Relaxed structures from a DFT study of C on O's site in ZrO2 (P21/c); on the O site with 3 Zr at a mean 2.09 Å

They can include metastable forms, forms that only their symmetry keeps from distorting, and reference structures, such as a clean host or a free molecule. Many lattices were held, and may come from another functional. Learned potentials proposed many of the starting structures, and made any amorphous part.

A supercell with the defect (1 C, 95 O and 48 Zr atoms, charge +3, net moment 1 μB), relaxed in HSE06:
144
Lattice="-4.2917 -10.4497 -5.2508 4.2917 -10.4497 5.2508 -11.1685 5.2249 5.2802" pbc="T T T"
Zr -3.398 -10.236 -3.718
O -4.968 -9.12 -2.727
O -4.526 -11.803 -2.507
O -4.501 -6.587 -2.484
O -2.597 -14.751 -1.866
O -7.814 -9.566 -1.822
O -2.631 -9.551 -1.817
O -2.617 -4.375 -1.812
Zr -6.083 -10.669 -1.533
Zr -6.06 -5.446 -1.533
Zr -3.806 -13.294 -1.107
Zr -3.828 -8.077 -1.071
Zr -8.94 -8.014 -1.069
O -2.101 -17.365 -0.77
O -7.28 -12.175 -0.798
O -12.393 -6.983 -0.809
O -2.114 -6.975 -0.761
O -7.24 -6.927 -0.764
O -2.132 -12.121 -0.745
O -0.251 -19.635 -0.111
O -5.382 -14.396 -0.115
O -0.234 -14.396 -0.125
O -10.5 -9.161 -0.067
O -5.388 -9.197 -0.094
O -0.213 -9.169 -0.125
O -10.525 -3.96 -0.11
O -0.224 -3.964 -0.115
O -5.4 -3.94 -0.111
O -4.94 -11.719 0.121
O -10.084 -6.488 0.145
O -4.912 -6.495 0.147
O -3.04 -13.97 0.776
O -8.168 -8.714 0.829
O -13.375 -3.525 0.813
O -3.063 -3.513 0.811
O -8.17 -3.417 0.765
O -3.058 -8.791 0.923
Zr -1.331 -18.064 1.123
Zr -6.52 -12.864 1.097
Zr -1.329 -12.859 1.088
Zr -11.652 -7.599 1.133
Zr -6.457 -7.621 1.133
Zr -1.333 -7.631 1.101
Zr -6.387 -2.536 1.1
Zr -11.689 -2.4 1.126
Zr -1.332 -2.402 1.108
Zr 0.908 -15.465 1.521
Zr -4.251 -15.444 1.53
Zr -4.268 -10.344 1.507
Zr 0.956 -10.207 1.48
Zr -9.396 -5 1.544
Zr 0.913 -5.009 1.515
Zr -4.253 0.241 1.54
Zr -9.373 -10.21 1.573
Zr -4.201 -5.048 1.557
O -7.663 -11.317 1.842
O -7.671 -6.09 1.827
O -2.506 -6.116 1.839
O -2.583 -0.914 1.834
O -2.55 -16.566 1.867
O -12.858 -6.137 1.872
O -2.538 -11.39 1.987
O -5.832 -14.35 2.513
O -0.645 -14.343 2.512
O -10.953 -9.08 2.537
O -0.659 -9.123 2.508
O -10.962 -3.863 2.521
O -5.775 -3.882 2.518
O -0.664 -3.904 2.513
O -5.851 1.345 2.529
O -5.615 -9.124 2.586
O -5.375 -11.836 2.736
O -0.114 -11.825 2.708
O -0.188 -6.583 2.746
O -10.484 -1.314 2.749
O -5.563 -1.326 2.705
O -5.35 -17.017 2.767
O -10.504 -11.775 2.77
O -5.374 -6.567 2.78
O -10.499 -6.534 2.763
O -8.615 0.791 3.349
O -8.651 -14.796 3.439
O -3.443 -14.668 3.422
O 1.651 -9.557 3.42
O -8.614 -9.531 3.449
O -8.621 -4.299 3.399
O -3.498 -4.386 3.481
Zr -6.94 -15.905 3.728
Zr -12.066 -10.658 3.743
Zr -6.949 -10.688 3.746
Zr -1.498 -10.652 3.691
Zr -1.753 -5.459 3.736
Zr -6.948 -5.44 3.739
Zr -12.077 -5.43 3.756
Zr -12.079 -0.246 3.777
Zr -6.87 -0.12 3.857
Zr -4.768 -13.311 4.145
Zr 0.538 -13.321 4.14
O -3.621 -10.158 4.075
Zr -9.853 -13.284 4.173
Zr -9.842 -8.039 4.176
Zr 0.515 -8.02 4.175
Zr -9.816 -2.803 4.153
Zr -4.687 -2.838 4.178
Zr -9.822 2.376 4.165
Zr -4.735 -7.987 4.268
O -2.915 -7.115 4.377
O -8.069 -1.705 4.383
O -8.149 -12.18 4.458
O 2.205 -12.181 4.452
O -8.131 -6.92 4.487
C -3.432 -11.327 4.793
O -1.051 -9.19 5.15
O -6.246 -3.959 5.142
O -6.313 -9.17 5.176
O -0.659 -11.77 5.313
O -10.941 -11.718 5.409
O -5.891 -11.705 5.384
O -10.944 -6.485 5.385
O -5.787 -6.502 5.371
O -0.66 -6.48 5.381
O -10.934 -1.277 5.388
O -5.766 -1.247 5.399
O -10.927 3.937 5.396
O -9.041 -3.484 6.035
O -9.03 1.677 6.013
O -9.089 -8.713 6.091
O 1.239 -8.719 6.075
O -3.951 -3.474 6.066
O -3.379 -11.177 6.162
O -4.055 -8.556 6.183
Zr -7.394 -7.597 6.389
Zr -2.225 -7.626 6.379
Zr -7.338 -2.379 6.363
Zr -5.253 -10.166 6.757
Zr -5.119 -4.999 6.81
O -3.359 -6.058 7.044
O -8.551 -11.354 7.126
O -8.529 -6.078 7.098
O -8.539 -0.899 7.092
O -6.714 -9.086 7.806
O -6.685 -3.863 7.78
O -6.217 -6.561 8.017
Zr -7.78 -5.437 9.015
